Relaxed structures from a DFT study of cyclo[CCCHCHCH] adsorbed on Mo(110)

They can include metastable forms and reference structures, such as a clean host or a free molecule. Learned potentials proposed many of the starting structures, and made any amorphous part.

A slab (C5H3Mo64), relaxed in rev-vdW-DF2 with the first 32 atoms held:
72
Lattice="10.9074 0 0 -3.6358 10.2836 0 0 0 25" pbc="T T F"
Mo 0 0 6
Mo 2.727 0 6
Mo 5.454 0 6
Mo 8.181 0 6
Mo -0.909 2.571 6
Mo 1.818 2.571 6
Mo 4.545 2.571 6
Mo 7.272 2.571 6
Mo -1.818 5.142 6
Mo 0.909 5.142 6
Mo 3.636 5.142 6
Mo 6.363 5.142 6
Mo -2.727 7.713 6
Mo 0 7.713 6
Mo 2.727 7.713 6
Mo 5.454 7.713 6
Mo 0.909 1.285 8.226
Mo 3.636 1.285 8.226
Mo 6.363 1.285 8.226
Mo 9.089 1.285 8.226
Mo 0 3.856 8.226
Mo 2.727 3.856 8.226
Mo 5.454 3.856 8.226
Mo 8.181 3.856 8.226
Mo -0.909 6.427 8.226
Mo 1.818 6.427 8.226
Mo 4.545 6.427 8.226
Mo 7.272 6.427 8.226
Mo -1.818 8.998 8.226
Mo 0.909 8.998 8.226
Mo 3.636 8.998 8.226
Mo 6.363 8.998 8.226
Mo 4.541 2.571 10.448
Mo 6.356 5.148 10.437
Mo -2.725 7.71 10.448
Mo -0.901 10.279 10.437
Mo 1.795 2.595 10.483
Mo 7.271 2.563 10.473
Mo 9.997 2.568 10.5
Mo -1.787 5.128 10.483
Mo 0.91 5.144 10.463
Mo 3.64 5.144 10.464
Mo 0 7.718 10.464
Mo 2.727 7.713 10.465
Mo 5.452 7.714 10.459
Mo 1.82 10.282 10.459
Mo 4.541 10.278 10.46
Mo 7.265 10.28 10.473
Mo 0.931 1.194 12.586
Mo 3.63 1.268 12.588
Mo 6.359 1.266 12.587
Mo 5.434 3.85 12.606
Mo 8.088 3.847 12.586
Mo 2.785 3.851 12.6
Mo 4.554 6.423 12.598
Mo 7.257 6.416 12.588
Mo -0.933 6.481 12.6
Mo 1.838 6.455 12.587
Mo -1.817 8.977 12.606
Mo 0.902 9.005 12.598
Mo 3.653 9.022 12.608
Mo 6.345 8.989 12.587
Mo 9.103 1.304 12.731
Mo 0.097 3.994 12.908
C -0.275 2.182 14.158
C 9.421 3.038 14.158
C 0.735 2.897 14.919
C -1.15 4.229 14.92
H 1.72 2.519 15.189
H 9.072 5.031 15.19
C 0.205 4.146 15.338
H 0.742 4.907 15.902

A slab (C5H3Mo64), relaxed in rev-vdW-DF2 with the first 32 atoms held:
72
Lattice="10.9074 0 0 -3.6358 10.2836 0 0 0 25" pbc="T T F"
Mo 0 0 6
Mo 2.727 0 6
Mo 5.454 0 6
Mo 8.181 0 6
Mo -0.909 2.571 6
Mo 1.818 2.571 6
Mo 4.545 2.571 6
Mo 7.272 2.571 6
Mo -1.818 5.142 6
Mo 0.909 5.142 6
Mo 3.636 5.142 6
Mo 6.363 5.142 6
Mo -2.727 7.713 6
Mo 0 7.713 6
Mo 2.727 7.713 6
Mo 5.454 7.713 6
Mo 0.909 1.285 8.226
Mo 3.636 1.285 8.226
Mo 6.363 1.285 8.226
Mo 9.089 1.285 8.226
Mo 0 3.856 8.226
Mo 2.727 3.856 8.226
Mo 5.454 3.856 8.226
Mo 8.181 3.856 8.226
Mo -0.909 6.427 8.226
Mo 1.818 6.427 8.226
Mo 4.545 6.427 8.226
Mo 7.272 6.427 8.226
Mo -1.818 8.998 8.226
Mo 0.909 8.998 8.226
Mo 3.636 8.998 8.226
Mo 6.363 8.998 8.226
Mo 0.007 0.013 10.444
Mo 7.273 2.567 10.446
Mo 3.611 5.121 10.431
Mo 6.345 5.113 10.421
Mo 1.815 2.565 10.468
Mo 4.538 2.558 10.461
Mo 9.993 2.584 10.458
Mo 0.907 5.147 10.462
Mo 9.085 5.151 10.465
Mo 0.004 7.712 10.465
Mo 2.735 7.708 10.477
Mo 5.465 7.692 10.469
Mo 8.155 7.725 10.501
Mo -0.898 10.273 10.467
Mo 1.821 10.278 10.457
Mo 4.564 10.275 10.485
Mo 0.924 1.317 12.565
Mo 3.645 1.283 12.599
Mo 6.361 1.305 12.614
Mo 9.066 1.376 12.602
Mo 0.011 3.869 12.609
Mo 2.735 3.887 12.595
Mo 5.465 3.853 12.574
Mo 8.175 3.876 12.618
Mo -0.839 6.397 12.61
Mo 1.866 6.434 12.611
Mo 4.573 6.404 12.628
Mo -1.781 8.989 12.605
Mo 0.902 8.998 12.623
Mo 3.573 9.069 12.615
Mo 7.344 6.349 12.694
Mo 6.375 9.167 12.819
C 5.85 7.397 14.135
C 7.295 7.677 14.299
C 5.164 8.583 14.646
H 4.081 8.654 14.873
C 7.438 8.974 14.896
C 6.133 9.552 15.092
H -2.534 9.424 15.238
H 9.547 0.209 15.594

A slab (C5H3Mo64), relaxed in rev-vdW-DF2 with the first 32 atoms held:
72
Lattice="10.9074 0 0 -3.6358 10.2836 0 0 0 25" pbc="T T F"
Mo 0 0 6
Mo 2.727 0 6
Mo 5.454 0 6
Mo 8.181 0 6
Mo -0.909 2.571 6
Mo 1.818 2.571 6
Mo 4.545 2.571 6
Mo 7.272 2.571 6
Mo -1.818 5.142 6
Mo 0.909 5.142 6
Mo 3.636 5.142 6
Mo 6.363 5.142 6
Mo -2.727 7.713 6
Mo 0 7.713 6
Mo 2.727 7.713 6
Mo 5.454 7.713 6
Mo 0.909 1.285 8.226
Mo 3.636 1.285 8.226
Mo 6.363 1.285 8.226
Mo 9.089 1.285 8.226
Mo 0 3.856 8.226
Mo 2.727 3.856 8.226
Mo 5.454 3.856 8.226
Mo 8.181 3.856 8.226
Mo -0.909 6.427 8.226
Mo 1.818 6.427 8.226
Mo 4.545 6.427 8.226
Mo 7.272 6.427 8.226
Mo -1.818 8.998 8.226
Mo 0.909 8.998 8.226
Mo 3.636 8.998 8.226
Mo 6.363 8.998 8.226
Mo 0.01 0.017 10.444
Mo 5.45 0.003 10.447
Mo -1.814 5.139 10.447
Mo 3.626 5.125 10.444
Mo 2.727 0.002 10.463
Mo -0.908 2.573 10.462
Mo 1.818 2.571 10.464
Mo 4.543 2.569 10.462
Mo 7.272 2.571 10.455
Mo 0.909 5.14 10.463
Mo 6.349 5.143 10.473
Mo 0 7.713 10.454
Mo 2.734 7.699 10.472
Mo 5.454 7.713 10.491
Mo 8.174 7.726 10.473
Mo 4.558 10.282 10.473
Mo 0.895 1.27 12.598
Mo 3.628 1.29 12.596
Mo 6.367 1.28 12.593
Mo 9.086 1.29 12.6
Mo 0.008 3.852 12.596
Mo 2.741 3.871 12.597
Mo 5.457 3.852 12.6
Mo 8.176 3.862 12.593
Mo -0.919 6.429 12.591
Mo 1.811 6.432 12.597
Mo 7.301 6.4 12.626
Mo -1.811 8.993 12.597
Mo 0.919 8.997 12.591
Mo 3.607 9.026 12.626
Mo 4.535 6.41 12.702
Mo 6.372 9.015 12.703
C 6.095 7.318 14.186
C 4.811 8.107 14.186
C 6.426 7.116 15.572
C 4.471 8.295 15.571
H 7.309 6.582 15.921
H 3.585 8.825 15.92
C 5.445 7.7 16.383
H 5.441 7.694 17.472
